Relaxed structures: Fm-3m SrTe(100) on Fd-3m C(100)

4 cells of SrTe(100) on 13 of C(100), with [01-1] along [015]; the film is strained by −4.0% and −4.0% in the plane and +1.1% along its normal. The learned potential PET-MAD placed the film on the substrate, for up to three pairs of terminations. DFT then relaxed up to 6 Å on each side of the interface, with the rest of the substrate held and the rest of the film rigid, and the same atoms of each slab alone.

The interface (208 C, 26 H, 24 Sr and 24 Te atoms), relaxed in r2SCAN+rVV10:
282
Lattice="-7.5494 -5.0329 0 5.0329 -7.5494 0 0 0 48" pbc="T T F"
H -2.762 -11.323 7.048
H -2.762 -8.806 7.048
H -0.246 -8.806 7.048
H 2.271 -8.806 7.048
H -5.279 -6.29 7.048
H -2.762 -6.29 7.048
H -0.246 -6.29 7.048
H 2.271 -6.29 7.048
H -5.279 -3.773 7.048
H -2.762 -3.773 7.048
H -0.246 -3.773 7.048
H 2.271 -3.773 7.048
H -0.246 -1.257 7.048
H -1.362 -11.327 7.813
H -3.878 -8.81 7.813
H -1.362 -8.81 7.813
H 1.155 -8.81 7.813
H -6.395 -6.294 7.813
H -3.878 -6.294 7.813
H -1.362 -6.294 7.813
H 1.155 -6.294 7.813
H 3.671 -6.294 7.813
H -3.878 -3.777 7.813
H -1.362 -3.777 7.813
H 1.155 -3.777 7.813
H -1.362 -1.261 7.813
C -2.368 -11.323 8.065
C -4.884 -8.807 8.065
C -2.368 -8.807 8.065
C 0.149 -8.807 8.065
C 2.665 -8.807 8.065
C -4.884 -6.29 8.065
C -2.368 -6.29 8.065
C 0.149 -6.29 8.065
C 2.665 -6.29 8.065
C -4.884 -3.774 8.065
C -2.368 -3.774 8.065
C 0.148 -3.774 8.065
C 0.149 -1.257 8.065
C -2.522 -10.065 8.9
C -0.005 -10.065 8.9
C -5.038 -7.549 8.9
C -2.522 -7.549 8.9
C -0.005 -7.549 8.9
C 2.511 -7.549 8.9
C 5.028 -7.549 8.9
C -5.038 -5.032 8.9
C -2.522 -5.032 8.9
C -0.005 -5.032 8.9
C 2.511 -5.032 8.9
C -2.522 -2.516 8.9
C -0.005 -2.516 8.9
C -3.776 -10.065 9.799
C -1.26 -10.065 9.799
C 1.257 -10.065 9.799
C -3.776 -7.549 9.799
C -1.26 -7.549 9.799
C 1.257 -7.549 9.799
C 3.773 -7.549 9.799
C -6.293 -5.032 9.799
C -3.776 -5.032 9.799
C -1.26 -5.032 9.799
C 1.257 -5.032 9.799
C -1.26 -2.516 9.799
C 1.257 -2.516 9.799
C -1.258 -11.324 10.682
C -3.774 -8.808 10.682
C -1.258 -8.808 10.682
C 1.259 -8.808 10.682
C -6.291 -6.291 10.682
C -3.774 -6.291 10.682
C -1.258 -6.291 10.682
C 1.259 -6.291 10.682
C 3.775 -6.291 10.682
C -3.774 -3.775 10.682
C -1.258 -3.775 10.682
C 1.259 -3.775 10.682
C -1.258 -1.258 10.682
C -2.516 -11.324 11.57
C -2.516 -8.808 11.57
C 0 -8.808 11.57
C 2.516 -8.808 11.57
C -5.033 -6.292 11.57
C -2.516 -6.292 11.57
C 0 -6.292 11.57
C 2.516 -6.291 11.57
C -5.033 -3.775 11.57
C -2.517 -3.775 11.57
C 0 -3.775 11.57
C 2.516 -3.775 11.57
C 0 -1.259 11.57
C -2.516 -10.066 12.456
C 0 -10.066 12.456
C -5.033 -7.549 12.456
C -2.516 -7.549 12.456
C 0 -7.549 12.456
C 2.517 -7.549 12.456
C -5.033 -5.033 12.456
C -2.516 -5.033 12.456
C 0 -5.033 12.456
C 2.517 -5.033 12.456
C -2.516 -2.517 12.456
C 0 -2.517 12.456
C 0 0 12.456
C -3.775 -10.066 13.345
C -1.258 -10.066 13.345
C -3.775 -7.549 13.345
C -1.258 -7.549 13.345
C 1.258 -7.549 13.345
C 3.775 -7.549 13.345
C -6.291 -5.033 13.345
C -3.775 -5.033 13.345
C -1.258 -5.033 13.345
C 1.258 -5.033 13.345
C -3.775 -2.516 13.345
C -1.258 -2.517 13.345
C 1.258 -2.517 13.345
C -1.258 -11.324 14.235
C -3.775 -8.808 14.235
C -1.258 -8.808 14.235
C 1.258 -8.808 14.235
C -6.291 -6.291 14.235
C -3.775 -6.291 14.235
C -1.258 -6.291 14.235
C 1.258 -6.291 14.235
C 3.775 -6.291 14.235
C -3.775 -3.775 14.235
C -1.258 -3.775 14.235
C 1.258 -3.775 14.235
C -1.258 -1.258 14.235
C -2.516 -11.324 15.125
C -2.517 -8.808 15.125
C 0 -8.808 15.125
C 2.517 -8.808 15.125
C -5.033 -6.291 15.125
C -2.516 -6.291 15.125
C 0 -6.291 15.125
C 2.517 -6.291 15.125
C -5.033 -3.775 15.125
C -2.516 -3.775 15.125
C 0 -3.775 15.125
C 2.517 -3.775 15.125
C 0 -1.258 15.125
C -2.516 -10.066 16.015
C 0 -10.066 16.015
C -5.033 -7.549 16.015
C -2.516 -7.549 16.015
C 0 -7.549 16.015
C 2.517 -7.549 16.015
C -5.033 -5.033 16.015
C -2.516 -5.033 16.015
C 0 -5.033 16.015
C 2.517 -5.033 16.015
C -2.516 -2.517 16.015
C 0 -2.517 16.015
C 0 0 16.015
C -3.775 -10.066 16.904
C -1.258 -10.066 16.904
C -3.775 -7.549 16.904
C -1.258 -7.549 16.904
C 1.258 -7.549 16.904
C 3.775 -7.549 16.904
C -6.291 -5.033 16.904
C -3.775 -5.033 16.904
C -1.258 -5.033 16.904
C 1.258 -5.033 16.904
C -3.775 -2.516 16.904
C -1.258 -2.517 16.904
C 1.258 -2.517 16.904
C -1.255 -11.325 17.792
C -3.782 -8.806 17.787
C -1.251 -8.808 17.788
C 1.255 -8.796 17.809
C -6.288 -6.294 17.791
C -3.78 -6.291 17.789
C -1.254 -6.291 17.79
C 1.261 -6.291 17.808
C 3.774 -6.292 17.789
C -3.779 -3.773 17.79
C -1.256 -3.773 17.788
C 1.261 -3.786 17.807
C -1.258 -1.26 17.79
C -2.514 -8.806 18.644
C -2.516 -11.306 18.658
C -5.029 -8.807 18.704
C -0.004 -8.806 18.708
C 2.519 -8.772 18.7
C -5.033 -6.265 18.703
C -2.519 -6.312 18.651
C 0 -6.267 18.707
C 2.525 -6.314 18.705
C -5.033 -3.802 18.703
C -0.004 -3.812 18.699
C -2.519 -3.745 18.655
C 0.005 -1.289 18.66
C -2.523 -5.03 19.448
C 0.005 -0.008 19.462
C -0.005 -10.159 19.588
C -2.514 -9.974 19.562
C -2.525 -7.639 19.56
C -5.035 -7.461 19.587
C -0.014 -7.473 19.581
C 2.537 -5.098 19.57
C 0.002 -2.622 19.577
C -2.519 -2.411 19.58
C 2.533 -7.557 19.669
C -5.033 -5.034 19.681
C -0.004 -5.025 19.671
C -3.759 -10.058 20.495
C -1.262 -10.068 20.51
C 1.247 -10.057 20.521
C -3.778 -7.551 20.51
C -1.27 -7.558 20.505
C 3.875 -7.549 20.48
C -6.383 -5.036 20.503
C -3.684 -5.032 20.488
C -1.356 -5.031 20.48
C -1.259 -2.52 20.513
C 1.264 -2.531 20.506
C 1.211 -7.506 20.59
C 1.33 -5.063 20.563
C -3.244 -11.306 21.184
C -1.826 -11.316 21.185
C -4.315 -8.802 21.22
C -0.732 -8.813 21.209
C 0.679 -8.798 21.2
C -3.222 -6.304 21.188
C -1.822 -6.304 21.152
C -3.225 -3.763 21.177
C -1.83 -3.767 21.178
C 1.791 -3.779 21.248
C -0.694 -1.276 21.186
C 0.713 -1.271 21.201
C 1.411 -6.277 21.438
Te 0.445 -5.946 23.395
Sr 1.145 -2.688 23.7
Sr 3.638 -6.53 23.791
Te -3.239 -8.438 23.919
Sr -2.672 -5.206 23.92
Te -5.748 -4.605 24
Sr -0.114 -9.076 24.124
Te -2.002 -2.052 24.125
Te 1.205 -2.772 27.236
Sr -3.216 -8.418 27.282
Te 3.722 -6.514 27.302
Te -2.533 -5.279 27.285
Sr -5.715 -4.652 27.3
Te -0.056 -9.022 27.384
Sr 0.608 -5.892 27.374
Sr -1.921 -2.111 27.352
Sr -0.017 -9.046 30.681
Te -3.163 -8.417 30.681
Sr 3.757 -6.529 30.681
Te 0.612 -5.9 30.681
Sr -2.534 -5.271 30.681
Te -5.679 -4.642 30.681
Sr 1.241 -2.755 30.681
Te -1.905 -2.126 30.681
Te -0.017 -9.046 34.056
Sr -3.163 -8.417 34.056
Te 3.757 -6.529 34.056
Sr 0.612 -5.9 34.056
Te -2.534 -5.271 34.056
Sr -5.679 -4.642 34.056
Te 1.241 -2.755 34.056
Sr -1.905 -2.126 34.056
Sr -0.012 -9.044 37.438
Te -3.157 -8.414 37.389
Sr 3.763 -6.528 37.438
Te 0.618 -5.897 37.389
Sr -2.529 -5.27 37.438
Te -5.673 -4.639 37.389
Sr 1.246 -2.753 37.438
Te -1.899 -2.123 37.389
Sr -3.155 -8.414 40.673
Sr 0.62 -5.897 40.673
Sr -5.672 -4.639 40.673
Sr -1.897 -2.122 40.673
Te -0.009 -9.041 40.824
Te 3.766 -6.525 40.824
Te -2.525 -5.267 40.824
Te 1.249 -2.75 40.824

The strained slab of Fm-3m SrTe(100) alone (24 Sr and 24 Te atoms), relaxed in r2SCAN+rVV10:
48
Lattice="-7.5494 -5.0329 0 5.0329 -7.5494 0 0 0 30.24" pbc="T T F"
Te -3.005 -8.433 6.665
Te 0.768 -5.917 6.668
Te -5.523 -4.658 6.667
Te -1.748 -2.141 6.665
Sr 0.14 -9.063 6.817
Sr 3.914 -6.546 6.816
Sr -2.378 -5.288 6.816
Sr 1.397 -2.772 6.817
Sr -3.009 -8.435 10.046
Sr 0.765 -5.918 10.049
Sr -5.526 -4.66 10.047
Sr -1.751 -2.144 10.045
Te 0.137 -9.063 10.098
Te 3.912 -6.547 10.098
Te -2.38 -5.288 10.099
Te 1.395 -2.772 10.098
Sr 0.132 -9.065 13.432
Te -3.013 -8.436 13.432
Sr 3.907 -6.548 13.432
Te 0.761 -5.919 13.432
Sr -2.384 -5.29 13.432
Te -5.53 -4.661 13.432
Sr 1.39 -2.774 13.432
Te -1.755 -2.144 13.432
Te 0.132 -9.065 16.807
Sr -3.013 -8.436 16.807
Te 3.907 -6.548 16.807
Sr 0.761 -5.919 16.807
Te -2.384 -5.29 16.807
Sr -5.53 -4.661 16.807
Te 1.39 -2.774 16.807
Sr -1.755 -2.144 16.807
Te -3.008 -8.433 20.14
Te 0.767 -5.916 20.14
Te -5.524 -4.658 20.14
Te -1.749 -2.142 20.14
Sr 0.137 -9.063 20.189
Sr 3.912 -6.547 20.189
Sr -2.379 -5.289 20.189
Sr 1.396 -2.772 20.189
Sr -3.006 -8.433 23.424
Sr 0.769 -5.916 23.424
Sr -5.522 -4.658 23.424
Sr -1.748 -2.141 23.424
Te 0.14 -9.06 23.575
Te 3.915 -6.544 23.575
Te -2.376 -5.286 23.575
Te 1.399 -2.769 23.575
